Relaxed structures: Co2HfCSi

One point defect at a time was put into Co2HfCSi: C vacancy; O interstitial. The perfect cell has 30 atoms. Its lattice was held, and the atoms relaxed.

A neutral C vacancy in Co2HfCSi (Cmcm), 30-atom cell, relaxed in r2SCAN:
{"group": "P-1", "cell": {"a": 7.347, "b": 7.347, "c": 7.377, "alpha": 108.83, "beta": 108.83, "gamma": 91.58}, "sites": [["C", "1h", 0.5, 0.5, 0.5], ["C", "2i", 0.1657, 0.1717, 0.5049], ["C", "2i", 0.3374, 0.3379, 0.0002], ["Co", "2i", 0.0195, 0.352, 0.5591], ["Co", "2i", 0.1458, 0.884, 0.0423], ["Co", "2i", 0.1493, 0.4825, 0.9455], ["Co", "2i", 0.311, 0.9914, 0.4484], ["Co", "2i", 0.3536, 0.6854, 0.5524], ["Co", "2i", 0.4817, 0.8141, 0.9444], ["Hf", "2i", 0.1259, 0.0444, 0.7532], ["Hf", "2i", 0.2088, 0.2932, 0.2482], ["Hf", "2i", 0.4472, 0.3895, 0.7514], ["Si", "2i", 0.1522, 0.6931, 0.2447], ["Si", "2i", 0.1767, 0.6622, 0.755], ["Si", "2i", 0.4728, 0.0115, 0.2448]]}

A neutral C vacancy in Co2HfCSi (Cmcm), 30-atom cell, relaxed in PBEsol:
{"group": "P-1", "cell": {"a": 7.322, "b": 7.322, "c": 7.347, "alpha": 108.68, "beta": 108.68, "gamma": 92.06}, "sites": [["C", "1h", 0.5, 0.5, 0.5], ["C", "2i", 0.1649, 0.1722, 0.5049], ["C", "2i", 0.3364, 0.3373, 0.0002], ["Co", "2i", 0.0187, 0.3528, 0.5593], ["Co", "2i", 0.1451, 0.8855, 0.0435], ["Co", "2i", 0.1491, 0.482, 0.9453], ["Co", "2i", 0.3115, 0.9927, 0.4499], ["Co", "2i", 0.3542, 0.6862, 0.5527], ["Co", "2i", 0.4828, 0.814, 0.9445], ["Hf", "2i", 0.124, 0.0461, 0.7515], ["Hf", "2i", 0.2118, 0.2936, 0.2509], ["Hf", "2i", 0.4461, 0.3905, 0.7516], ["Si", "2i", 0.1543, 0.6931, 0.2447], ["Si", "2i", 0.1761, 0.6639, 0.7559], ["Si", "2i", 0.4728, 0.0096, 0.2443]]}

A neutral C vacancy in Co2HfCSi (Cmcm), 30-atom cell, relaxed in r2SCAN+rVV10:
{"group": "P-1", "cell": {"a": 7.329, "b": 7.329, "c": 7.364, "alpha": 108.86, "beta": 108.86, "gamma": 91.46}, "sites": [["C", "1h", 0.5, 0.5, 0.5], ["C", "2i", 0.1657, 0.1716, 0.5049], ["C", "2i", 0.3374, 0.3378, 0.0001], ["Co", "2i", 0.0193, 0.3523, 0.5592], ["Co", "2i", 0.1455, 0.8843, 0.0424], ["Co", "2i", 0.1492, 0.4828, 0.9454], ["Co", "2i", 0.3113, 0.991, 0.4483], ["Co", "2i", 0.3534, 0.6857, 0.5526], ["Co", "2i", 0.4814, 0.8141, 0.9444], ["Hf", "2i", 0.126, 0.044, 0.7532], ["Hf", "2i", 0.2084, 0.2935, 0.2482], ["Hf", "2i", 0.4479, 0.3887, 0.7512], ["Si", "2i", 0.1522, 0.6931, 0.2446], ["Si", "2i", 0.1767, 0.6622, 0.7551], ["Si", "2i", 0.4727, 0.0115, 0.2447]]}

A neutral O interstitial in Co2HfCSi (Cmcm), 30-atom cell, relaxed in r2SCAN:
31
Lattice="5.123 5.2667 0 5.123 -5.2667 0 3.4153 0 -6.5385" pbc="T T T"
C 3.431 0.015 -6.529
C 10.196 0.001 -6.495
Co 8.544 -3.502 -6.178
Co 6.842 1.743 -6.187
Co 10.182 1.725 -6.167
Hf 8.426 -0.546 -5.111
Si 6.815 -2.793 -4.936
Hf 12.023 -0.353 -4.9
Hf 5.087 -0.339 -4.917
Si 5.137 2.486 -4.912
Si 8.524 2.526 -4.905
Co 8.538 -3.483 -3.639
Co 6.81 1.712 -3.649
Co 10.335 1.826 -3.597
O 9.182 0.348 -3.397
C 3.407 0.038 -3.259
C 6.698 0.013 -3.283
C 10.514 -0.037 -3.26
Co 3.407 -1.715 -2.929
Co 6.838 -1.69 -2.926
Co 5.195 3.481 -2.88
Hf 5.073 0.369 -1.668
Si 5.133 -2.443 -1.611
Si 8.541 -2.447 -1.645
Hf 1.758 0.366 -1.593
Si 6.831 2.757 -1.641
Hf 8.496 0.436 -1.458
Co 3.364 -1.772 -0.391
Co 5.117 3.546 -0.368
Co 6.847 -1.713 -0.349
C 3.379 -0.004 -0.04

A neutral O interstitial in Co2HfCSi (Cmcm), 30-atom cell, relaxed in PBEsol:
31
Lattice="5.0834 5.2691 0 5.0834 -5.2691 0 3.3889 0 -6.5184" pbc="T T T"
C 3.407 0.013 -6.501
C 10.121 -0.007 -6.474
Co 8.483 -3.506 -6.16
Co 6.802 1.732 -6.168
Co 10.101 1.72 -6.149
Hf 8.37 -0.542 -5.1
Si 6.768 -2.786 -4.926
Hf 5.048 -0.337 -4.9
Hf 11.926 -0.341 -4.884
Si 5.103 2.496 -4.901
Si 8.458 2.535 -4.881
Co 8.477 -3.492 -3.626
Co 6.747 1.709 -3.632
Co 10.265 1.832 -3.591
O 9.08 0.381 -3.391
C 6.647 0.008 -3.271
C 3.38 0.036 -3.248
C 10.404 -0.018 -3.249
Co 3.374 -1.713 -2.915
Co 6.796 -1.692 -2.919
Co 5.151 3.504 -2.883
Hf 5.037 0.354 -1.658
Si 5.096 -2.451 -1.605
Si 8.487 -2.464 -1.641
Hf 1.738 0.364 -1.59
Si 6.771 2.746 -1.636
Hf 8.432 0.424 -1.444
Co 3.336 -1.77 -0.391
Co 6.808 -1.721 -0.355
Co 5.083 3.549 -0.363
C 3.347 -0.01 -0.041

A neutral O interstitial in Co2HfCSi (Cmcm), 30-atom cell, relaxed in r2SCAN+rVV10:
31
Lattice="5.1161 5.2485 0 5.1161 -5.2485 0 3.4107 0 -6.5269" pbc="T T T"
C 3.427 0.013 -6.519
C 10.182 0 -6.483
Co 8.533 -3.491 -6.167
Co 6.832 1.74 -6.174
Co 10.17 1.722 -6.155
Hf 8.416 -0.545 -5.101
Si 6.807 -2.784 -4.928
Hf 12.003 -0.358 -4.893
Hf 5.083 -0.346 -4.907
Si 5.13 2.478 -4.902
Si 8.512 2.517 -4.896
Co 8.526 -3.471 -3.634
Co 6.801 1.709 -3.644
Co 10.321 1.826 -3.592
O 9.168 0.353 -3.393
C 3.403 0.037 -3.254
C 6.692 0.013 -3.275
C 10.499 -0.035 -3.252
Co 3.402 -1.711 -2.922
Co 6.831 -1.687 -2.919
Co 5.185 3.468 -2.874
Hf 5.067 0.372 -1.662
Si 5.126 -2.434 -1.608
Si 8.53 -2.439 -1.642
Hf 1.755 0.371 -1.591
Si 6.822 2.747 -1.639
Hf 8.484 0.437 -1.457
Co 3.359 -1.768 -0.391
Co 6.838 -1.711 -0.35
Co 5.112 3.532 -0.369
C 3.374 -0.004 -0.039
